Relaxed point defects in Ge2Li4CdTe2Se5 (Cc)

Each is one defect in a periodic cell, named by the atoms that it adds and removes. Nearby atoms may have rearranged, and its site needn't be the most stable one. Unless it was free, the lattice is the bulk crystal's, which may come from another functional.

Cd in place of one Se atom (Cd5Ge8Li16Se19Te8, charge -2), loosely relaxed in r2SCAN+rVV10:
56
Lattice="-9.2981 3.5997 0.0083 0.753 0 -10.7926 -9.2981 -10.7991 0.0083" pbc="T T T"
Ge -8.755 -1.425 -10.613
Se -14.764 -8.322 -10.392
Ge -4.46 -2.419 -10.202
Ge -13.931 -6.176 -10.082
Te -10.601 -9.488 -9.842
Te -11.778 -2.353 -9.73
Cd -10.431 -4.805 -9.343
Cd -0.651 -1.422 -9.338
Te -6.55 -8.193 -9.174
Te -6.432 -1.208 -9.031
Li -5.98 -5.53 -8.282
Se -2.941 -2.183 -8.309
Se -12.457 -6.068 -8.231
Li -5.934 1.35 -8.249
Se -8.311 -4.729 -7.794
Li -11.484 -8.271 -7.51
Li -11.773 -0.895 -7.384
Se -8.063 2.358 -7.404
Li -7.47 -2.565 -6.858
Li -16.78 -6.051 -6.776
Se -4.154 1.252 -6.557
Se -13.699 -2.276 -6.342
Se -9.366 -8.112 -6.17
Li -4.024 -1.275 -6.229
Se -9.448 -0.988 -6.194
Li -13.078 -4.736 -6.129
Ge -8.477 -5.844 -5.568
Ge -8.891 1.219 -5.527
Se -14.902 -6.133 -5.074
Se -5.784 -2.602 -4.946
Ge -14.251 -8.358 -4.725
Te -1.684 -1.275 -4.579
Te -10.847 -4.834 -4.497
Ge -5.002 -4.735 -4.392
Cd -10.34 -9.367 -4.126
Cd -10.21 -2.12 -3.919
Te -7.027 1.2 -3.652
Se -12.65 -8.676 -2.996
Li -15.683 -5.155 -2.887
Se -12.45 -1.058 -2.851
Li -6.308 -1.44 -2.794
Te -6.617 -5.964 -2.728
Li -11.766 -6.445 -2.356
Li -8.942 -4.667 -2.382
Li -2.497 -2.313 -2.094
Se -8.628 -9.471 -2.006
Se -8.482 -2.294 -1.946
Li -12.697 -3.237 -1.516
Se -13.808 -5.442 -1.311
Li -8.045 2.553 -1.31
Se -4.459 -1.036 -1.182
Li -4.257 1.406 -0.746
Se -9.973 -6.106 -0.603
Se -9.806 0.938 -0.615
Cd -5.264 -4.796 -0.545
Ge -9.337 -8.316 -0.077

Cd in place of one Se atom (Cd5Ge8Li16Se19Te8, charge -4), loosely relaxed in r2SCAN+rVV10:
56
Lattice="-9.2981 3.5997 0.0083 0.753 0 -10.7926 -9.2981 -10.7991 0.0083" pbc="T T T"
Ge -8.504 -8.243 -10.778
Ge -8.865 -1.336 -10.531
Se -14.587 -8.272 -10.372
Ge -4.832 -2.513 -10.14
Ge -13.718 -6.127 -10.035
Te -10.71 -9.573 -9.661
Te -11.81 -2.163 -9.69
Cd -10.286 -4.454 -9.475
Cd -0.934 -1.431 -9.295
Te -6.479 -0.81 -8.982
Te -15.517 -4.676 -8.906
Li -5.418 -5.619 -8.49
Se -12.035 -6.115 -8.348
Se -3.2 -2.367 -8.294
Se -7.88 -4.575 -8.213
Li -5.827 1.68 -8.142
Li -11.289 -8.299 -7.388
Se -8.169 2.328 -7.385
Li -11.674 -0.928 -7.326
Li -7.356 -2.478 -6.963
Li -16.676 -6.123 -6.771
Se -4.034 1.296 -6.483
Li -13.102 -4.854 -6.432
Se -13.501 -2.327 -6.313
Li -4.056 -1.224 -6.279
Se -9.389 -1.046 -6.099
Se -9.215 -8.228 -5.974
Ge -8.341 -5.918 -5.667
Ge -8.855 1.18 -5.461
Se -14.783 -6.183 -5.063
Se -5.724 -2.647 -5.005
Te -10.752 -4.907 -4.784
Ge -14.141 -8.381 -4.607
Te -1.717 -1.391 -4.544
Ge -4.966 -4.802 -4.434
Cd -10.407 -2.237 -3.953
Cd -10.289 -9.504 -3.921
Te -6.96 1.153 -3.598
Te -6.793 -6.037 -3.045
Li -15.691 -5.254 -2.9
Li -6.32 -1.524 -2.894
Se -12.577 -8.617 -2.823
Se -12.534 -1.236 -2.781
Li -9.012 -4.546 -2.715
Li -11.765 -6.215 -2.416
Li -2.607 -2.511 -2.056
Se -8.542 -9.649 -1.988
Se -8.511 -2.206 -1.983
Se -13.783 -5.234 -1.292
Li -13.767 -2.769 -1.177
Se -4.598 -1.296 -1.161
Li -7.99 2.491 -1.167
Se -9.905 -5.69 -0.777
Se -9.91 0.981 -0.556
Li -4.211 1.124 -0.604
Cd -7.766 -4.124 0.005

Cd in place of one Se atom (Cd5Ge8Li16Se19Te8, charge +3, atomic moments summing to 0.6 μB), loosely relaxed in r2SCAN+rVV10:
56
Lattice="-9.2981 3.5997 0.0083 0.753 0 -10.7926 -9.2981 -10.7991 0.0083" pbc="T T T"
Se -14.588 -8.169 -10.767
Se -5.087 -4.616 -10.31
Ge -13.891 -6.043 -10.12
Ge -4.469 -2.373 -10.086
Te -10.552 -9.467 -10.049
Cd -10.426 -4.932 -9.956
Te -10.391 -2.232 -9.523
Cd -0.685 -1.317 -9.273
Te -6.592 -8.345 -9.092
Te -6.47 -0.99 -9.103
Li -5.93 1.701 -8.478
Se -12.272 -5.93 -8.394
Se -2.978 -2.103 -8.272
Li -5.71 -5.818 -8.241
Li -11.5 -8.233 -7.705
Li -11.791 -0.791 -7.438
Se -8.11 2.403 -7.4
Se -7.868 -4.862 -7.144
Li -7.714 -2.257 -6.972
Li -16.922 -6.045 -6.758
Se -4.165 1.316 -6.744
Li -13.343 -4.788 -6.494
Li -3.916 -1.126 -6.163
Se -9.565 -8.215 -6.089
Se -13.482 -2.181 -6.118
Se -9.6 -0.837 -6.106
Ge -6.086 -4.546 -5.478
Ge -8.888 1.322 -5.465
Ge -9.04 -6.062 -5.323
Se -5.929 -2.275 -5.153
Se -15.056 -6.169 -5.054
Ge -14.198 -8.393 -4.855
Te -11.221 -4.7 -4.512
Te -1.704 -1.252 -4.452
Cd -9.868 -2.323 -4.045
Cd -10.335 -9.404 -3.85
Cd -14.038 -3.982 -3.781
Te -6.959 1.193 -3.69
Te -7.033 -5.921 -3.458
Se -12.707 -8.451 -3.002
Li -6.37 -1.498 -2.825
Li -15.035 -6.778 -2.341
Li -11.742 -6.256 -2.259
Li -2.519 -2.532 -2.166
Se -8.274 -9.299 -2.141
Se -8.49 -2.402 -1.853
Li -8.153 2.646 -1.444
Se -4.484 -1.377 -1.254
Se -13.587 -4.841 -1.142
Li -7.743 -4.627 -1.033
Li -4.204 1.11 -0.928
Se -9.683 -6.171 -0.812
Se -9.863 1.006 -0.636
Li -13.319 -2.416 -0.374
Ge -9.195 -8.397 -0.182
Ge -9.189 -1.143 0.004

Cd in place of one Se atom (Cd5Ge8Li16Se19Te8, charge -1, atomic moments summing to 0.6 μB), relaxed in r2SCAN+rVV10:
56
Lattice="-9.2981 3.5997 0.0083 0.753 0 -10.7926 -9.2981 -10.7991 0.0083" pbc="T T T"
Ge -8.676 -1.166 -10.743
Se -14.702 -8.278 -10.41
Ge -4.422 -2.563 -10.253
Ge -13.908 -6.123 -10.051
Te -11.172 -2.26 -9.935
Te -10.652 -9.427 -9.837
Cd -10.324 -4.889 -9.296
Cd -0.729 -1.332 -9.271
Te -6.587 -8.231 -9.127
Te -6.492 -1.405 -9.072
Se -2.987 -2.25 -8.311
Li -5.989 1.258 -8.339
Se -12.46 -5.918 -8.189
Li -6.174 -5.599 -8.124
Se -8.393 -4.736 -7.557
Li -11.574 -8.18 -7.508
Li -11.767 -0.969 -7.46
Se -8.07 2.341 -7.437
Li -7.506 -2.575 -6.761
Li -16.862 -6.074 -6.749
Se -4.21 1.264 -6.61
Se -13.712 -2.297 -6.365
Se -9.456 -0.98 -6.267
Se -9.468 -8.138 -6.15
Li -4.014 -1.24 -6.239
Li -13.163 -4.747 -6.016
Ge -8.912 1.221 -5.553
Ge -8.594 -5.941 -5.404
Se -14.994 -6.166 -5.054
Se -5.767 -2.569 -4.949
Ge -14.305 -8.383 -4.75
Te -1.706 -1.27 -4.616
Ge -5.005 -4.714 -4.428
Te -10.977 -4.851 -4.332
Cd -10.381 -9.381 -4.075
Cd -10.249 -2.131 -4.058
Te -7.058 1.148 -3.678
Se -12.717 -8.684 -3.005
Li -15.644 -5.125 -2.859
Se -12.423 -1.015 -2.916
Li -6.353 -1.484 -2.781
Te -6.584 -5.931 -2.723
Li -8.931 -4.687 -2.338
Li -11.875 -6.498 -2.195
Li -2.532 -2.259 -2.154
Se -8.611 -9.445 -2.012
Se -8.605 -2.254 -1.964
Li -12.136 -3.349 -1.725
Li -7.944 2.605 -1.367
Se -13.79 -5.239 -1.217
Se -4.511 -1.077 -1.179
Li -4.27 1.363 -0.766
Cd -4.951 -4.928 -0.665
Se -9.946 -6.126 -0.579
Se -9.828 1.13 -0.633
Ge -9.333 -8.344 -0.063

Cd in place of one Se atom (Cd5Ge8Li16Se19Te8, charge -3, atomic moments summing to 0.6 μB), loosely relaxed in r2SCAN+rVV10:
56
Lattice="-9.2981 3.5997 0.0083 0.753 0 -10.7926 -9.2981 -10.7991 0.0083" pbc="T T T"
Cd -6.979 -4.129 -10.752
Ge -8.863 -1.299 -10.489
Se -14.586 -8.284 -10.378
Ge -13.745 -6.13 -10.076
Ge -4.766 -2.51 -10.13
Te -10.647 -9.476 -9.735
Te -11.801 -2.193 -9.677
Cd -10.307 -4.508 -9.432
Cd -0.858 -1.391 -9.337
Te -15.608 -4.648 -9.017
Te -6.457 -0.837 -8.982
Li -5.401 -5.6 -8.523
Se -12.147 -6.078 -8.312
Se -3.114 -2.287 -8.307
Se -7.881 -4.591 -8.243
Li -5.839 1.654 -8.146
Li -11.321 -8.263 -7.387
Se -8.158 2.342 -7.394
Li -11.653 -0.889 -7.33
Li -7.365 -2.491 -6.971
Li -16.685 -6.115 -6.773
Se -4.046 1.282 -6.484
Li -13.07 -4.813 -6.328
Se -13.505 -2.306 -6.343
Li -4.038 -1.247 -6.246
Se -9.383 -1.041 -6.07
Se -9.222 -8.216 -5.99
Ge -8.348 -5.913 -5.647
Ge -8.865 1.197 -5.47
Se -14.802 -6.173 -5.067
Se -5.745 -2.649 -4.998
Te -10.751 -4.918 -4.728
Ge -14.157 -8.375 -4.629
Te -1.708 -1.369 -4.525
Ge -4.967 -4.797 -4.446
Cd -10.325 -9.475 -3.958
Cd -10.398 -2.243 -3.929
Te -6.975 1.181 -3.606
Te -6.796 -6.059 -3.073
Li -15.664 -5.226 -2.903
Li -6.354 -1.538 -2.866
Se -12.598 -8.609 -2.844
Se -12.539 -1.238 -2.787
Li -9.042 -4.654 -2.645
Li -11.782 -6.26 -2.414
Li -2.608 -2.517 -2.059
Se -8.552 -9.585 -1.984
Se -8.535 -2.317 -1.9
Se -13.763 -5.217 -1.298
Li -13.765 -2.746 -1.167
Se -4.585 -1.282 -1.168
Li -7.975 2.512 -1.183
Se -9.898 -5.937 -0.702
Li -4.215 1.145 -0.667
Se -9.878 0.998 -0.598
Ge -9.246 -8.298 -0.023

Cd in place of one Te atom (Cd5Ge8Li16Se20Te7, charge +2), relaxed in r2SCAN+rVV10:
56
Lattice="-9.2981 3.5997 0.0083 0.753 0 -10.7926 -9.2981 -10.7991 0.0083" pbc="T T T"
Se -14.488 -8.169 -10.636
Se -5.34 -4.629 -10.443
Ge -13.938 -5.93 -10.211
Ge -4.596 -2.43 -10.188
Te -10.599 -9.445 -10.011
Te -10.644 -2.12 -9.917
Cd -0.741 -1.39 -9.423
Cd -10.136 -4.757 -9.268
Te -6.639 -8.206 -9.184
Te -6.6 -1.109 -9.107
Se -12.332 -5.932 -8.438
Se -3.026 -2.167 -8.412
Li -5.894 1.603 -8.443
Li -6.184 -5.45 -8.21
Li -11.481 -8.204 -7.642
Li -11.57 -0.827 -7.581
Se -8.124 2.442 -7.53
Se -8.496 -4.843 -7.167
Li -16.658 -6.063 -6.766
Li -7.488 -2.566 -6.746
Se -13.492 -2.224 -6.727
Se -4.114 1.295 -6.688
Li -13.143 -4.652 -6.431
Li -3.841 -1.174 -6.25
Se -9.368 -0.976 -6.205
Se -9.406 -8.317 -6.148
Ge -8.797 1.256 -5.626
Ge -9.143 -6.121 -5.253
Se -14.733 -6.047 -5.139
Se -5.602 -2.549 -5.134
Ge -14.18 -8.289 -4.873
Ge -4.976 -4.769 -4.818
Te -1.671 -1.519 -4.534
Cd -10.374 -9.66 -4.098
Cd -10.328 -1.502 -3.86
Te -6.917 1.258 -3.766
Te -6.971 -6.073 -3.708
Cd -10.994 -6.206 -3.313
Se -12.543 -8.425 -3.061
Li -15.508 -5.094 -2.963
Se -12.737 -1.543 -3.007
Li -6.372 -1.509 -3.009
Se -8.497 -9.437 -2.145
Li -2.719 -2.837 -2.12
Se -8.585 -2.307 -2.073
Li -7.848 -4.646 -1.426
Li -7.897 2.608 -1.431
Se -13.682 -4.92 -1.268
Se -4.565 -1.374 -1.318
Li -4.232 1.05 -0.961
Li -13.609 -2.421 -0.783
Se -9.818 1.051 -0.786
Se -9.925 -6.097 -0.742
Li -12.432 -7.096 -0.632
Ge -9.262 -8.366 -0.219
Ge -9.251 -1.142 -0.117

Cd in place of one Te atom (Cd5Ge8Li16Se20Te7, charge +4), relaxed in r2SCAN+rVV10:
56
Lattice="-9.2981 3.5997 0.0083 0.753 0 -10.7926 -9.2981 -10.7991 0.0083" pbc="T T T"
Se -14.656 -8.132 -10.554
Ge -13.416 -6.26 -10.384
Se -5.31 -4.646 -10.261
Ge -4.562 -2.423 -10.238
Te -10.477 -2.329 -9.889
Te -10.614 -9.621 -9.835
Cd -9.855 -4.97 -9.365
Cd -9.986 1.977 -9.384
Te -6.537 -1.091 -9.091
Se -12.199 -5.891 -8.466
Se -3.028 -2.279 -8.394
Li -5.896 1.566 -8.344
Li -5.353 -4.091 -7.75
Li -11.509 -8.149 -7.651
Li -11.509 -0.998 -7.699
Se -7.94 -5.168 -7.486
Se -8.153 2.296 -7.474
Li -7.684 -2.603 -6.879
Se -4.073 1.302 -6.681
Cd -6.529 -7.433 -6.577
Se -13.488 -2.483 -6.584
Li -13.005 -4.98 -6.284
Li -3.834 -1.196 -6.258
Se -9.38 -8.158 -6.186
Se -9.531 -1.112 -6.096
Li -17.234 -6.622 -5.872
Ge -8.91 1.093 -5.6
Ge -8.96 -5.907 -5.443
Se -5.636 -2.736 -5.329
Se -14.928 -6.084 -5.099
Ge -14.274 -8.411 -4.851
Ge -4.914 -4.85 -4.669
Te -10.991 -4.765 -4.558
Te -1.701 -1.455 -4.555
Cd -10.679 -9.52 -4.244
Cd -10.338 -2.09 -3.79
Te -6.996 1.127 -3.782
Te -6.997 -6.142 -3.673
Li -6.272 -1.595 -3.109
Se -12.749 -8.456 -3.03
Se -12.715 -1.413 -2.863
Li -15.724 -5.257 -2.84
Li -12.019 -6.125 -2.401
Se -8.755 -9.583 -2.218
Li -2.616 -2.7 -2.186
Se -8.423 -2.407 -2.024
Li -7.986 2.519 -1.505
Se -4.529 -1.333 -1.33
Se -13.886 -4.767 -1.249
Li -7.79 -4.714 -1.25
Li -4.302 1.125 -0.901
Se -9.91 -6.171 -0.839
Se -9.784 0.933 -0.775
Ge -9.835 -8.442 -0.571
Li -13.526 -2.302 -0.6
Ge -9.152 -1.237 -0.119

Cd in place of one Te atom (Cd5Ge8Li16Se20Te7, charge -2), loosely relaxed in r2SCAN+rVV10:
56
Lattice="-9.2981 3.5997 0.0083 0.753 0 -10.7926 -9.2981 -10.7991 0.0083" pbc="T T T"
Ge -8.169 -8.432 -10.671
Se -14.64 -8.069 -10.479
Se -5.25 -4.706 -10.523
Ge -4.575 -2.483 -10.185
Ge -14.062 -5.693 -10.132
Te -10.603 -9.418 -9.992
Te -10.589 -2.292 -9.904
Cd -9.997 -5.057 -9.41
Cd -0.812 -1.228 -9.355
Te -6.589 -1.155 -9.081
Se -12.235 -5.814 -8.386
Se -3.027 -2.341 -8.375
Li -5.91 1.6 -8.395
Cd -6.53 -8.168 -8.213
Li -5.87 -5.24 -8.165
Li -11.659 -8.145 -7.771
Li -11.484 -0.999 -7.6
Se -8.192 -4.8 -7.396
Se -8.18 2.23 -7.441
Li -7.513 -2.513 -6.728
Se -4.162 1.223 -6.653
Se -13.383 -2.306 -6.576
Li -17.131 -6.345 -6.324
Li -3.84 -1.23 -6.266
Se -9.616 -8.221 -6.157
Li -13 -4.825 -6.245
Se -9.477 -1.133 -6.027
Ge -8.916 -6.035 -5.499
Ge -8.926 1.113 -5.494
Se -14.904 -6.219 -5.276
Se -5.626 -2.565 -5.108
Ge -14.227 -8.408 -4.779
Ge -4.921 -4.768 -4.732
Te -1.69 -1.304 -4.553
Te -11.008 -5.079 -4.323
Cd -10.378 -9.366 -3.889
Cd -10.475 -2.378 -3.878
Te -6.939 -6.116 -3.712
Te -7.005 1.141 -3.703
Li -15.522 -5.244 -3.003
Se -12.744 -8.696 -2.936
Li -6.323 -1.506 -2.95
Se -12.656 -1.229 -2.929
Li -2.592 -2.541 -2.206
Se -8.501 -9.467 -2.107
Li -11.893 -6.476 -1.959
Se -8.524 -2.296 -2.017
Se -13.695 -4.892 -1.372
Li -7.921 -4.681 -1.38
Li -7.895 2.629 -1.378
Se -4.554 -1.267 -1.217
Li -13.477 -2.479 -0.902
Se -9.722 -6.232 -0.68
Se -9.827 1.063 -0.668
Li -4.367 1.254 -0.693
Ge -9.281 -1.157 -0.094

Cd in place of one Te atom (Cd5Ge8Li16Se20Te7, charge +1, atomic moments summing to 0.6 μB), relaxed in r2SCAN+rVV10:
56
Lattice="-9.2981 3.5997 0.0083 0.753 0 -10.7926 -9.2981 -10.7991 0.0083" pbc="T T T"
Se -14.433 -8.183 -10.608
Se -5.325 -4.649 -10.458
Ge -13.895 -5.927 -10.195
Ge -4.595 -2.447 -10.195
Te -10.603 -9.446 -10.001
Te -10.632 -2.153 -9.927
Cd -10.006 -4.818 -9.351
Cd -0.744 -1.376 -9.415
Te -6.621 -8.223 -9.132
Te -6.592 -1.108 -9.11
Se -12.264 -5.889 -8.443
Se -3.022 -2.209 -8.414
Li -5.889 1.599 -8.43
Li -6.096 -5.507 -8.215
Li -11.51 -8.196 -7.635
Li -11.559 -0.873 -7.584
Se -8.128 2.403 -7.512
Se -8.383 -4.873 -7.275
Li -7.501 -2.594 -6.783
Li -16.75 -6.066 -6.742
Se -13.445 -2.27 -6.667
Se -4.132 1.284 -6.673
Li -13.134 -4.716 -6.376
Li -3.813 -1.183 -6.253
Se -9.387 -0.995 -6.168
Se -9.469 -8.288 -6.133
Ge -8.818 1.243 -5.592
Ge -9.235 -6.026 -5.291
Se -5.599 -2.56 -5.174
Se -14.798 -6.095 -5.14
Ge -14.187 -8.323 -4.833
Ge -4.998 -4.783 -4.795
Te -1.659 -1.451 -4.519
Cd -10.338 -9.57 -4.029
Cd -10.356 -1.648 -3.853
Te -7.001 -6.056 -3.709
Te -6.928 1.216 -3.741
Cd -11.437 -5.719 -3.398
Se -12.548 -8.409 -3.053
Li -15.522 -5.059 -2.969
Se -12.743 -1.453 -2.974
Li -6.352 -1.537 -3.034
Li -2.669 -2.769 -2.157
Se -8.464 -9.472 -2.08
Se -8.56 -2.318 -2.063
Li -7.873 -4.684 -1.427
Li -7.845 2.59 -1.391
Se -13.645 -4.945 -1.305
Se -4.561 -1.377 -1.318
Li -4.213 1.061 -1.01
Se -9.943 -6.135 -0.813
Li -13.595 -2.441 -0.815
Se -9.797 1.057 -0.771
Li -12.39 -7.107 -0.705
Ge -9.248 -8.344 -0.183
Ge -9.253 -1.148 -0.119

Cd in place of one Te atom (Cd5Ge8Li16Se20Te7, charge -1, atomic moments summing to 0.5 μB), relaxed in r2SCAN+rVV10:
56
Lattice="-9.2981 3.5997 0.0083 0.753 0 -10.7926 -9.2981 -10.7991 0.0083" pbc="T T T"
Ge -8.46 -8.285 -10.741
Se -5.273 -4.68 -10.543
Se -14.639 -8.071 -10.419
Ge -4.582 -2.452 -10.225
Te -10.714 -9.434 -9.97
Ge -13.954 -5.808 -9.903
Te -10.593 -2.245 -9.856
Cd -10.022 -4.979 -9.444
Cd -0.773 -1.24 -9.345
Te -6.597 -1.169 -9.083
Cd -6.687 -8.132 -8.72
Se -3.038 -2.311 -8.403
Li -5.93 1.55 -8.359
Se -12.135 -5.929 -8.286
Li -5.635 -4.939 -8.107
Li -11.574 -8.251 -7.645
Li -11.478 -0.948 -7.552
Se -8.056 -5.049 -7.537
Se -8.147 2.305 -7.425
Li -7.58 -2.659 -6.809
Se -13.337 -2.373 -6.579
Se -4.185 1.24 -6.61
Li -16.909 -6.316 -6.322
Li -13.044 -4.873 -6.256
Li -3.87 -1.235 -6.269
Se -9.48 -8.305 -6.141
Se -9.421 -1.095 -6.064
Ge -8.827 -6.102 -5.544
Ge -8.888 1.146 -5.496
Se -5.658 -2.66 -5.188
Se -14.835 -6.175 -5.038
Ge -14.224 -8.41 -4.723
Ge -4.895 -4.833 -4.738
Te -1.697 -1.344 -4.56
Te -10.908 -5.024 -4.496
Cd -10.388 -9.429 -3.9
Cd -10.418 -2.328 -3.924
Te -6.92 -6.164 -3.709
Te -7.007 1.168 -3.65
Li -6.343 -1.537 -3.025
Se -12.712 -8.636 -2.917
Se -12.635 -1.286 -2.935
Li -15.583 -5.27 -2.798
Li -2.599 -2.579 -2.205
Li -12.064 -6.295 -2.144
Se -8.589 -9.446 -2.006
Se -8.534 -2.31 -2.011
Li -7.952 -4.704 -1.4
Se -4.572 -1.27 -1.278
Li -7.918 2.655 -1.305
Se -13.825 -4.84 -1.126
Se -9.922 -6.141 -0.811
Li -13.471 -2.413 -0.836
Se -9.829 1.061 -0.668
Li -4.399 1.25 -0.75
Ge -9.277 -1.158 -0.092

Cd in place of one Ge atom (Cd5Ge7Li16Se20Te8, charge -2), loosely relaxed in r2SCAN+rVV10:
56
Lattice="-9.2981 3.5997 0.0083 0.753 0 -10.7926 -9.2981 -10.7991 0.0083" pbc="T T T"
Se -14.607 -8.255 -10.51
Se -5.299 -4.588 -10.518
Ge -13.885 -6.069 -10.153
Ge -4.578 -2.39 -10.088
Te -10.632 -9.415 -9.827
Te -10.812 -2.283 -9.745
Cd -0.682 -1.378 -9.456
Cd -10.134 -4.85 -9.274
Te -6.606 -8.328 -9.091
Te -6.48 -1.138 -8.905
Li -5.92 -5.618 -8.353
Se -2.906 -2.287 -8.376
Se -12.378 -5.944 -8.32
Li -5.908 1.48 -8.315
Li -11.595 -0.975 -7.56
Li -11.528 -8.154 -7.522
Se -8.161 -4.937 -7.401
Se -8.128 2.315 -7.429
Li -16.806 -6.155 -6.761
Li -7.489 -2.562 -6.762
Se -13.479 -2.337 -6.591
Se -4.124 1.307 -6.572
Li -3.896 -1.215 -6.364
Li -13.185 -4.805 -6.247
Se -9.464 -1.034 -6.147
Se -9.443 -8.281 -6.048
Ge -8.885 -6.054 -5.466
Ge -8.893 1.165 -5.521
Se -14.955 -6.162 -5.079
Se -5.584 -2.599 -5.118
Ge -14.266 -8.37 -4.719
Ge -4.928 -4.794 -4.718
Te -1.726 -1.37 -4.583
Te -11.013 -4.977 -4.549
Cd -10.477 -9.508 -3.921
Cd -10.341 -2.261 -3.938
Te -6.972 -6.104 -3.667
Te -6.995 1.123 -3.673
Se -12.706 -8.509 -2.914
Li -15.635 -5.148 -2.918
Li -6.32 -1.625 -2.949
Se -12.666 -1.388 -2.935
Li -11.909 -6.215 -2.179
Li -2.657 -2.626 -2.152
Se -8.469 -2.444 -2.215
Se -8.579 -9.413 -2.022
Li -7.912 -4.639 -1.39
Li -7.943 2.629 -1.384
Se -13.857 -4.909 -1.221
Se -4.575 -1.269 -1.209
Se -9.872 1.281 -0.854
Li -4.231 1.174 -0.796
Li -13.536 -2.416 -0.731
Se -9.866 -6.107 -0.622
Ge -9.322 -8.326 -0.067
Cd -9.278 -1.163 -0.09

Cd in place of one Ge atom (Cd5Ge7Li16Se20Te8, charge -1, atomic moments summing to 0.6 μB), loosely relaxed in r2SCAN+rVV10:
56
Lattice="-9.2981 3.5997 0.0083 0.753 0 -10.7926 -9.2981 -10.7991 0.0083" pbc="T T T"
Se -14.61 -8.236 -10.514
Se -5.236 -4.623 -10.5
Ge -13.889 -6.045 -10.15
Ge -4.585 -2.403 -10.084
Te -10.643 -9.38 -9.822
Te -10.778 -2.249 -9.747
Cd -0.71 -1.312 -9.416
Cd -10.077 -4.874 -9.272
Te -6.606 -8.323 -9.081
Te -6.533 -1.191 -8.898
Se -2.941 -2.241 -8.358
Se -12.352 -5.884 -8.335
Li -5.92 -5.635 -8.341
Li -5.916 1.49 -8.322
Li -11.53 -8.121 -7.507
Li -11.604 -0.92 -7.527
Se -8.146 -4.927 -7.388
Se -8.129 2.319 -7.441
Li -16.802 -6.157 -6.759
Li -7.496 -2.581 -6.693
Se -13.457 -2.351 -6.607
Se -4.127 1.305 -6.58
Li -3.892 -1.2 -6.319
Li -13.19 -4.821 -6.228
Se -9.456 -1.021 -6.17
Se -9.442 -8.285 -6.052
Ge -8.886 -6.066 -5.465
Ge -8.885 1.175 -5.526
Se -14.96 -6.172 -5.072
Se -5.577 -2.608 -5.106
Ge -14.26 -8.372 -4.719
Ge -4.924 -4.81 -4.738
Te -1.705 -1.357 -4.57
Te -11.009 -4.989 -4.54
Cd -10.359 -2.273 -4.01
Cd -10.465 -9.485 -3.91
Te -6.956 -6.131 -3.68
Te -6.996 1.108 -3.682
Li -6.321 -1.63 -2.96
Se -12.645 -1.378 -2.97
Se -12.707 -8.515 -2.912
Li -15.635 -5.18 -2.897
Li -11.911 -6.222 -2.172
Li -2.764 -2.612 -2.211
Se -8.491 -2.491 -2.247
Se -8.585 -9.457 -1.989
Li -7.843 -4.678 -1.392
Li -7.988 2.556 -1.353
Se -13.839 -4.887 -1.211
Se -4.627 -1.244 -1.192
Li -13.507 -2.396 -0.809
Se -10.018 1.226 -0.826
Li -4.236 1.195 -0.791
Se -9.843 -6.096 -0.641
Cd -9.174 -1.147 -0.178
Ge -9.314 -8.319 -0.058

Ge in place of one Se atom (Cd4Ge9Li16Se19Te8, charge -2), relaxed in r2SCAN+rVV10:
56
Lattice="-9.2981 3.5997 0.0083 0.753 0 -10.7926 -9.2981 -10.7991 0.0083" pbc="T T T"
Se -14.56 -8.297 -10.524
Se -5.377 -4.609 -10.536
Ge -4.553 -2.465 -10.155
Ge -13.903 -6.075 -10.1
Te -10.648 -9.474 -9.983
Te -10.541 -2.258 -9.853
Cd -10.053 -4.997 -9.316
Cd -0.754 -1.342 -9.348
Te -6.665 -8.362 -9.084
Te -6.547 -1.151 -9.03
Li -6.184 -5.598 -8.387
Li -5.927 1.526 -8.351
Se -12.338 -5.927 -8.304
Se -2.987 -2.318 -8.348
Li -11.543 -8.246 -7.612
Li -11.518 -1.025 -7.506
Se -8.123 2.356 -7.464
Se -8.328 -4.932 -7.367
Se -13.585 -2.286 -6.888
Li -16.824 -6.118 -6.739
Li -7.46 -2.698 -6.69
Se -4.171 1.242 -6.624
Se -9.499 -8.367 -6.19
Li -13.101 -4.632 -6.18
Li -3.836 -1.238 -6.209
Se -9.327 -1.032 -6.106
Ge -8.834 1.194 -5.548
Ge -9.331 -5.99 -5.351
Se -14.923 -6.144 -5.127
Se -5.55 -2.642 -5.111
Ge -14.208 -8.325 -4.778
Ge -4.85 -4.923 -4.806
Te -1.662 -1.438 -4.47
Cd -10.406 -9.499 -4.062
Te -11.471 -4.118 -4.034
Te -7.041 -6.079 -3.838
Cd -10.345 -1.453 -3.689
Te -6.932 1.162 -3.702
Se -12.623 -8.452 -3.003
Li -15.611 -4.997 -2.955
Li -6.183 -1.569 -2.976
Ge -12.745 -1.956 -2.886
Li -11.988 -6.094 -2.221
Li -2.562 -2.986 -2.182
Se -8.539 -9.52 -2.067
Se -8.394 -2.254 -1.995
Li -7.888 -4.715 -1.581
Li -7.896 2.552 -1.386
Se -4.398 -1.403 -1.237
Se -13.879 -4.868 -1.123
Li -4.223 1.156 -0.958
Se -9.865 -6.171 -0.738
Se -9.798 1.021 -0.666
Li -13.603 -2.45 -0.553
Ge -9.284 -8.384 -0.147
Ge -9.186 -1.193 -0.065
